Relaxed structures: In0.6875Al0.3125As/InP on In0.6875Ga0.3125As(001)

Each layer is strained to the substrate's lattice, and an alloy is one quasirandom cell.

A superlattice of the two layers (Al6As24In42P24), relaxed in r2SCAN:
96
Lattice="8.4146 0 0 0 8.4146 0 0 0 35.2894" pbc="T T T"
Al 4.203 0.005 0.701
In 0.006 4.204 0.692
In 4.202 4.204 0.69
In 0.005 0.005 0.758
As 2.23 0.006 2.183
As 6.186 0.016 2.165
As 2.106 4.205 2.23
As 6.31 4.193 2.21
In 6.271 6.315 3.708
In 2.147 2.101 3.769
In 6.269 2.101 3.762
In 2.15 6.316 3.755
As 8.396 6.322 5.216
As 8.412 2.097 5.263
As 4.235 6.208 5.341
As 4.211 2.208 5.387
Al 4.228 4.229 6.799
In 8.388 4.23 6.792
In 4.231 8.397 6.787
In 8.385 8.397 6.786
As 2.211 4.312 8.212
As 6.197 4.209 8.306
As 2.102 8.314 8.28
As 6.307 0.001 8.376
In 2.142 2.115 9.668
Al 6.273 2.11 9.672
Al 2.138 6.305 9.663
Al 6.277 6.307 9.667
As 0 6.285 10.928
As 8.313 2.128 11.024
As 4.208 6.404 11.056
As 4.311 2.012 11.152
Al 4.226 8.392 12.545
In 8.395 8.388 12.508
In 4.227 4.232 12.561
In 8.392 4.234 12.557
As 2.195 8.409 13.948
As 6.217 8.387 13.993
As 2.101 4.208 14.07
As 6.312 4.227 14.12
In 2.12 2.068 15.567
In 6.294 2.066 15.581
In 2.122 6.342 15.573
In 6.295 6.343 15.629
As 0.004 2.076 17.108
As 4.203 2.093 17.144
As 0.016 6.336 17.128
As 4.192 6.319 17.165
In 0.005 4.201 18.647
In 0.006 0.004 18.7
In 4.202 0.004 18.71
In 4.203 4.201 18.692
P 6.314 0.001 20.143
P 2.093 4.202 20.129
P 6.322 4.204 20.119
P 2.101 0.003 20.154
In 2.101 2.108 21.593
In 6.315 2.108 21.584
In 2.101 6.305 21.586
In 6.315 6.305 21.58
P 4.21 2.105 23.032
P 8.413 2.104 23.038
P 4.209 6.308 23.028
P 8.413 6.309 23.034
In -0.001 4.207 24.48
In 4.209 4.207 24.478
In -0.001 8.413 24.482
In 4.209 8.413 24.48
P 2.103 -0.001 25.93
P 6.312 -0.001 25.932
P 2.104 4.207 25.922
P 6.312 4.207 25.923
In 2.101 2.109 27.374
In 6.314 2.109 27.374
In 2.101 6.305 27.374
In 6.314 6.305 27.374
P 0 2.118 28.829
P 4.207 2.111 28.814
P 0 6.296 28.828
P 4.208 6.303 28.813
In -0.001 8.414 30.249
In 4.208 8.414 30.243
In -0.001 4.208 30.308
In 4.208 4.208 30.271
P 2.123 4.209 31.745
P 6.292 4.208 31.748
P 2.106 8.413 31.681
P 6.308 8.414 31.685
In 2.123 2.075 33.155
In 6.292 2.075 33.162
In 2.123 6.34 33.162
In 6.292 6.34 33.166
P 4.203 1.992 34.648
P 0.004 2.087 34.569
P 0.002 6.329 34.579
P 4.206 6.423 34.657
